Relaxed structures from a DFT study of these cases:
- the reaction C5H7O2* + H2 → Hacac + H* at a full inhibitor layer of acetylacetone (enol) (bound by Hacac → C5H7O2* + ½ H2; 2.7 per nm²) on bare W(110)
- H2 adsorbed on a full inhibitor layer of acetylacetone (enol) (bound by Hacac → C5H7O2* + ½ H2; 2.7 per nm²) on bare W(110)

They can include metastable forms and reference structures, such as a clean host or a free molecule. Learned potentials proposed many of the starting structures, and made any amorphous part.

A slab (C20H28O8W84), relaxed in r2SCAN+rVV10 with the first 42 atoms held:
140
Lattice="12.9382 0 0 -5.9863 11.47 0 0 0 27.5" pbc="T T F"
W 3.862 0.273 6
W 11.586 0.819 6
W 6.373 1.365 6
W 1.159 1.912 6
W 8.883 2.458 6
W 3.669 3.004 6
W -1.545 3.55 6
W 6.179 4.096 6
W 0.965 4.643 6
W 8.69 5.189 6
W 3.476 5.735 6
W -1.738 6.281 6
W 5.986 6.827 6
W 0.772 7.374 6
W 8.497 7.92 6
W 3.283 8.466 6
W -1.931 9.012 6
W 5.793 9.558 6
W 0.579 10.104 6
W -4.635 10.651 6
W 3.09 11.197 6
W 0 0 8.235
W 7.724 0.546 8.235
W 2.51 1.092 8.235
W 10.235 1.639 8.235
W 5.021 2.185 8.235
W -0.193 2.731 8.235
W 7.531 3.277 8.235
W 2.317 3.823 8.235
W 10.042 4.37 8.235
W 4.828 4.916 8.235
W -0.386 5.462 8.235
W 7.338 6.008 8.235
W 2.124 6.554 8.235
W -3.09 7.101 8.235
W 4.635 7.647 8.235
W -0.579 8.193 8.235
W 7.145 8.739 8.235
W 1.931 9.285 8.235
W -3.283 9.832 8.235
W 4.441 10.378 8.235
W -0.772 10.924 8.235
W 11.599 0.826 10.45
W 8.669 5.19 10.444
W 0.753 7.373 10.432
W -1.92 8.997 10.449
W 5.782 9.562 10.439
W 3.841 0.277 10.465
W 6.366 1.347 10.517
W 1.153 1.893 10.501
W 8.86 2.456 10.465
W 3.655 3.007 10.468
W -1.541 3.53 10.497
W 6.162 4.063 10.492
W 0.945 4.642 10.465
W 3.476 5.714 10.51
W -1.753 6.258 10.464
W 5.98 6.82 10.466
W 8.517 7.923 10.491
W 3.268 8.443 10.459
W 0.599 10.115 10.484
W -4.638 10.631 10.519
W 3.102 11.188 10.451
W 4.439 10.299 12.53
W 2.519 1.033 12.621
W 7.558 3.257 12.633
W -0.386 5.466 12.626
W 7.356 5.965 12.589
W 2.064 6.569 12.643
W -0.572 8.145 12.562
W -0.812 10.887 12.648
W 7.865 0.513 12.708
W 10.211 1.599 12.656
W -0.134 2.774 12.729
W 2.269 3.784 12.715
W 9.981 4.363 12.674
W 4.913 4.953 12.715
W -3.095 7.092 12.68
W 4.67 7.62 12.676
W 7.051 8.692 12.657
W 1.893 9.278 12.675
W -3.162 9.789 12.728
W 4.978 2.104 12.811
W 6.904 11.385 12.828
O 11.989 1.487 14.143
O 7.5 1.903 14.247
O 4.121 3.727 14.154
O -0.618 4.194 14.288
O 4.536 6.388 14.34
O -3.539 8.424 14.316
O 1.493 10.646 14.318
O -3.611 11.17 14.272
C 2.359 5.313 14.62
C 3.154 6.555 14.629
C 8.017 8.427 14.65
C 5.509 0.567 14.749
C 10.689 1.632 14.73
C 6.149 1.894 14.698
C 10.229 3.007 14.737
C -1.989 4.274 14.687
C 0.11 10.702 14.653
C 2.841 3.93 14.767
C 7.412 9.737 14.801
C -4.953 11.083 14.754
H 9.27 3.087 15.242
H 1.42 5.418 15.16
H 4.59 0.559 15.331
H 7.916 6.365 15.26
H -0.022 8.676 15.354
H 6.497 9.696 15.383
H 4.633 11.123 15.524
H -1.789 6.214 15.586
C 7.639 7.359 15.639
H 3.407 8.461 15.591
H 6.281 3.792 15.706
C -0.287 9.685 15.689
C 10.329 0.67 15.811
H 0.874 1.499 15.778
C -2.148 5.215 15.848
H 6.562 7.36 15.81
C 2.969 7.481 15.801
H 9.245 0.674 15.934
C 6.072 2.744 15.939
H -1.365 9.711 15.854
C 0.855 0.435 15.998
H 2.939 2.202 16.027
H 1.909 7.622 16.013
C 2.669 3.256 16.083
H 9.741 5.292 16.133
H 5.097 2.682 16.411
H 1.625 3.331 16.388
H -0.093 0.203 16.476
H 8.161 7.511 16.594
H 0.23 9.88 16.638
H 1.659 0.199 16.706
H 6.822 2.385 16.654
H -1.58 4.85 16.714
H 3.453 7.062 16.693
H 10.795 0.921 16.772
H 3.279 3.745 16.852

A slab (C20H30O8W84), relaxed in r2SCAN+rVV10 with the first 42 atoms held:
142
Lattice="12.9382 0 0 -5.9863 11.47 0 0 0 27.5" pbc="T T F"
W 3.862 0.273 6
W 11.586 0.819 6
W 6.373 1.365 6
W 1.159 1.912 6
W 8.883 2.458 6
W 3.669 3.004 6
W -1.545 3.55 6
W 6.179 4.096 6
W 0.965 4.643 6
W 8.69 5.189 6
W 3.476 5.735 6
W -1.738 6.281 6
W 5.986 6.827 6
W 0.772 7.374 6
W 8.497 7.92 6
W 3.283 8.466 6
W -1.931 9.012 6
W 5.793 9.558 6
W 0.579 10.104 6
W -4.635 10.651 6
W 3.09 11.197 6
W 0 0 8.235
W 7.724 0.546 8.235
W 2.51 1.092 8.235
W 10.235 1.639 8.235
W 5.021 2.185 8.235
W -0.193 2.731 8.235
W 7.531 3.277 8.235
W 2.317 3.823 8.235
W 10.042 4.37 8.235
W 4.828 4.916 8.235
W -0.386 5.462 8.235
W 7.338 6.008 8.235
W 2.124 6.554 8.235
W -3.09 7.101 8.235
W 4.635 7.647 8.235
W -0.579 8.193 8.235
W 7.145 8.739 8.235
W 1.931 9.285 8.235
W -3.283 9.832 8.235
W 4.441 10.378 8.235
W -0.772 10.924 8.235
W 8.669 5.19 10.445
W 0.753 7.373 10.432
W -1.92 8.997 10.449
W 5.781 9.562 10.439
W 3.841 0.278 10.465
W 11.599 0.827 10.451
W 6.368 1.347 10.515
W 1.152 1.894 10.502
W 8.861 2.457 10.465
W 3.655 3.008 10.47
W -1.541 3.531 10.496
W 6.163 4.063 10.491
W 0.945 4.642 10.465
W 3.475 5.714 10.51
W -1.753 6.258 10.464
W 5.98 6.82 10.467
W 8.517 7.924 10.491
W 3.268 8.442 10.458
W 0.599 10.115 10.482
W -4.637 10.632 10.519
W 3.102 11.187 10.451
W 4.438 10.299 12.531
W 2.52 1.033 12.623
W 7.559 3.256 12.636
W -0.387 5.467 12.626
W 7.356 5.966 12.589
W 2.064 6.568 12.644
W -0.572 8.146 12.561
W -0.81 10.887 12.647
W 7.863 0.512 12.705
W 10.21 1.598 12.654
W -0.135 2.775 12.73
W 2.267 3.784 12.717
W 9.981 4.362 12.675
W 4.916 4.952 12.715
W -3.096 7.092 12.68
W 4.671 7.619 12.677
W 7.05 8.696 12.657
W 1.894 9.278 12.674
W -3.16 9.789 12.727
W 4.982 2.107 12.808
W 6.907 11.387 12.825
O 11.989 1.487 14.146
O 7.511 1.901 14.249
O 4.128 3.725 14.156
O -0.624 4.197 14.291
O 4.538 6.385 14.339
O -3.544 8.428 14.314
O 1.491 10.646 14.315
O -3.596 11.174 14.276
C 2.361 5.31 14.614
C 3.156 6.554 14.627
C 8.011 8.436 14.646
C 5.511 0.573 14.743
C 10.69 1.63 14.732
C 6.158 1.898 14.694
C -1.996 4.275 14.69
C 0.108 10.705 14.652
C -4.941 11.095 14.746
C 10.233 3.004 14.757
C 2.847 3.928 14.768
C 7.411 9.754 14.786
H 1.424 5.412 15.158
H 4.593 0.569 15.327
H 9.273 3.081 15.259
H 7.905 6.382 15.279
H -0.025 8.682 15.361
H 6.498 9.719 15.373
H -1.826 6.235 15.549
H 4.617 11.106 15.484
C 7.632 7.38 15.648
H 3.41 8.456 15.595
H 6.295 3.794 15.705
C -0.289 9.694 15.692
C 10.318 0.648 15.793
H 0.899 1.512 15.764
C -2.166 5.236 15.834
H 6.556 7.387 15.82
C 2.97 7.476 15.802
H 9.233 0.655 15.908
C 6.08 2.746 15.935
H -1.367 9.721 15.857
C 0.863 0.45 15.986
H 2.954 2.21 16.042
H 1.91 7.617 16.013
C 2.682 3.264 16.089
H 9.722 5.3 16.119
H 5.105 2.688 16.406
H 1.64 3.34 16.399
H -0.095 0.233 16.454
H 8.156 7.543 16.6
H 0.228 9.892 16.641
H 1.654 0.205 16.706
H 6.827 2.383 16.652
H -1.591 4.903 16.707
H 3.454 7.054 16.693
H 10.778 0.873 16.762
H 3.294 3.761 16.851
H -0.659 2.763 17.487
H -0.536 2.717 18.219

A slab (C20H28O8W84), relaxed in r2SCAN+rVV10 with the first 42 atoms held:
140
Lattice="12.9382 0 0 -5.9863 11.47 0 0 0 27.5" pbc="T T F"
W 3.862 0.273 6
W 11.586 0.819 6
W 6.373 1.365 6
W 1.159 1.912 6
W 8.883 2.458 6
W 3.669 3.004 6
W -1.545 3.55 6
W 6.179 4.096 6
W 0.965 4.643 6
W 8.69 5.189 6
W 3.476 5.735 6
W -1.738 6.281 6
W 5.986 6.827 6
W 0.772 7.374 6
W 8.497 7.92 6
W 3.283 8.466 6
W -1.931 9.012 6
W 5.793 9.558 6
W 0.579 10.104 6
W -4.635 10.651 6
W 3.09 11.197 6
W 0 0 8.235
W 7.724 0.546 8.235
W 2.51 1.092 8.235
W 10.235 1.639 8.235
W 5.021 2.185 8.235
W -0.193 2.731 8.235
W 7.531 3.277 8.235
W 2.317 3.823 8.235
W 10.042 4.37 8.235
W 4.828 4.916 8.235
W -0.386 5.462 8.235
W 7.338 6.008 8.235
W 2.124 6.554 8.235
W -3.09 7.101 8.235
W 4.635 7.647 8.235
W -0.579 8.193 8.235
W 7.145 8.739 8.235
W 1.931 9.285 8.235
W -3.283 9.832 8.235
W 4.441 10.378 8.235
W -0.772 10.924 8.235
W 8.669 5.189 10.444
W 0.753 7.373 10.432
W -1.921 8.997 10.449
W 5.781 9.562 10.439
W 3.84 0.278 10.465
W 11.599 0.826 10.451
W 6.367 1.347 10.516
W 1.152 1.893 10.502
W 8.861 2.457 10.465
W 3.655 3.007 10.469
W -1.541 3.53 10.497
W 6.162 4.063 10.491
W 0.945 4.642 10.465
W 3.475 5.714 10.51
W -1.753 6.258 10.464
W 5.98 6.82 10.466
W 8.516 7.923 10.491
W 3.268 8.443 10.458
W 0.598 10.115 10.483
W -4.638 10.631 10.519
W 3.102 11.187 10.45
W 4.439 10.299 12.531
W 2.519 1.033 12.622
W 7.558 3.256 12.634
W -0.386 5.467 12.625
W 7.356 5.964 12.589
W 2.064 6.568 12.644
W -0.572 8.145 12.561
W -0.811 10.887 12.648
W 7.863 0.512 12.706
W 10.209 1.598 12.655
W -0.134 2.774 12.73
W 2.267 3.785 12.715
W 9.981 4.363 12.675
W 4.915 4.952 12.715
W -3.095 7.092 12.68
W 4.67 7.619 12.677
W 7.051 8.693 12.657
W 1.893 9.278 12.674
W -3.161 9.789 12.728
W 4.98 2.105 12.809
W 6.907 11.384 12.828
O 11.992 1.486 14.145
O 7.505 1.902 14.248
O 4.124 3.725 14.155
O -0.622 4.194 14.286
O 4.538 6.386 14.34
O -3.542 8.426 14.315
O 1.491 10.646 14.316
O -3.601 11.172 14.275
C 2.36 5.312 14.616
C 3.156 6.554 14.628
C 8.014 8.431 14.647
C 5.509 0.57 14.745
C 10.692 1.63 14.73
C 6.153 1.895 14.696
C 10.23 3.004 14.74
C -1.992 4.273 14.687
C 0.108 10.703 14.652
C -4.945 11.09 14.75
C 2.844 3.929 14.767
C 7.411 9.746 14.79
H 9.271 3.082 15.246
H 1.423 5.415 15.159
H 4.59 0.563 15.328
H 7.917 6.376 15.278
H -0.023 8.679 15.359
H 6.498 9.708 15.376
H 4.633 11.119 15.519
H -1.79 6.212 15.587
C 7.637 7.372 15.647
H 3.408 8.458 15.594
H 6.288 3.792 15.707
C -0.288 9.69 15.691
C 10.329 0.665 15.809
H 0.883 1.503 15.778
C -2.149 5.213 15.85
H 6.56 7.372 15.816
C 2.969 7.478 15.802
H 9.245 0.669 15.929
C 6.075 2.743 15.937
H -1.365 9.716 15.857
C 0.861 0.44 15.995
H 2.944 2.206 16.034
H 1.909 7.618 16.012
C 2.673 3.26 16.086
H 9.74 5.291 16.135
H 5.1 2.684 16.408
H 1.629 3.336 16.391
H -0.09 0.209 16.47
H 8.157 7.536 16.601
H 0.23 9.887 16.64
H 1.661 0.199 16.705
H 6.823 2.381 16.654
H -1.581 4.848 16.715
H 3.452 7.057 16.694
H 10.793 0.914 16.771
H 3.283 3.753 16.852

A slab (C15H22O6W84), relaxed in r2SCAN+rVV10 with the first 42 atoms held:
127
Lattice="12.9382 0 0 -5.9863 11.47 0 0 0 27.5" pbc="T T F"
W 3.862 0.273 6
W 11.586 0.819 6
W 6.373 1.366 6
W 1.159 1.912 6
W 8.883 2.458 6
W 3.669 3.004 6
W -1.545 3.55 6
W 6.18 4.096 6
W 0.966 4.643 6
W 8.69 5.189 6
W 3.476 5.735 6
W -1.738 6.281 6
W 5.986 6.827 6
W 0.772 7.374 6
W 8.497 7.92 6
W 3.283 8.466 6
W -1.931 9.012 6
W 5.793 9.558 6
W 0.579 10.104 6
W -4.635 10.651 6
W 3.09 11.197 6
W 0 0 8.235
W 7.724 0.546 8.235
W 2.51 1.092 8.235
W 10.235 1.639 8.235
W 5.021 2.185 8.235
W -0.193 2.731 8.235
W 7.531 3.277 8.235
W 2.317 3.823 8.235
W 10.042 4.37 8.235
W 4.828 4.916 8.235
W -0.386 5.462 8.235
W 7.338 6.008 8.235
W 2.124 6.554 8.235
W -3.09 7.1 8.235
W 4.635 7.647 8.235
W -0.579 8.193 8.235
W 7.145 8.739 8.235
W 1.931 9.285 8.235
W -3.283 9.832 8.235
W 4.442 10.378 8.235
W -0.772 10.924 8.235
W 11.584 0.812 10.438
W -1.546 3.545 10.447
W 0.948 4.655 10.447
W 0.754 7.384 10.441
W 5.785 9.563 10.446
W 3.842 0.286 10.465
W 6.373 1.349 10.531
W 1.152 1.907 10.486
W 8.873 2.443 10.476
W 3.653 3.022 10.478
W 6.167 4.062 10.502
W 8.686 5.185 10.472
W 3.469 5.718 10.524
W -1.747 6.273 10.462
W 5.985 6.808 10.461
W 8.513 7.922 10.492
W 3.269 8.437 10.472
W -1.927 9.004 10.459
W 0.596 10.116 10.494
W -4.632 10.639 10.504
W 3.099 11.174 10.455
W 2.493 1.086 12.609
W 10.301 1.607 12.582
W -0.199 2.737 12.609
W 10.032 4.339 12.613
W -0.443 5.441 12.595
W 7.347 5.948 12.615
W -0.575 8.143 12.572
W 7.054 8.654 12.646
W 4.464 10.374 12.556
W 7.887 0.528 12.731
W 7.616 3.249 12.676
W 4.885 4.959 12.728
W 2.038 6.569 12.686
W -3.093 7.082 12.698
W 4.686 7.626 12.682
W 1.872 9.277 12.698
W -3.189 9.811 12.749
W -0.828 10.89 12.658
W 4.971 2.117 12.801
W 2.17 3.828 12.757
W 6.907 11.413 12.784
H 3.681 9.095 13.689
O 4.085 3.719 14.152
O -3.926 11.214 14.177
O 7.516 1.9 14.272
O 4.482 6.39 14.344
O -3.611 8.462 14.306
O 1.462 10.654 14.316
C 6.16 1.916 14.702
C 2.318 5.292 14.656
C 3.102 6.543 14.667
C 7.959 8.416 14.686
C 0.087 10.731 14.666
C 5.502 0.601 14.76
C 2.807 3.904 14.777
C 7.263 9.673 14.803
C -5.243 11.074 14.769
H 1.393 5.392 15.22
H 8.026 6.35 15.293
H 6.315 9.56 15.323
H 4.59 0.605 15.352
H -0.06 8.707 15.369
H 6.285 3.824 15.692
C 7.655 7.315 15.663
H 3.363 8.419 15.705
C -0.308 9.72 15.707
H 0.647 1.493 15.757
H 6.579 7.229 15.819
C 6.069 2.78 15.932
C 2.931 7.429 15.871
H -1.383 9.756 15.888
C 0.536 0.438 15.994
H 2.867 2.121 15.961
C 2.625 3.18 16.065
H 1.873 7.556 16.101
H 12.454 0.285 16.349
H 5.087 2.724 16.389
H 1.583 3.263 16.373
H 8.145 7.509 16.626
H 0.224 9.909 16.648
H 6.81 2.426 16.657
H 3.426 6.978 16.74
H 1.23 0.162 16.798
H 3.244 3.618 16.856
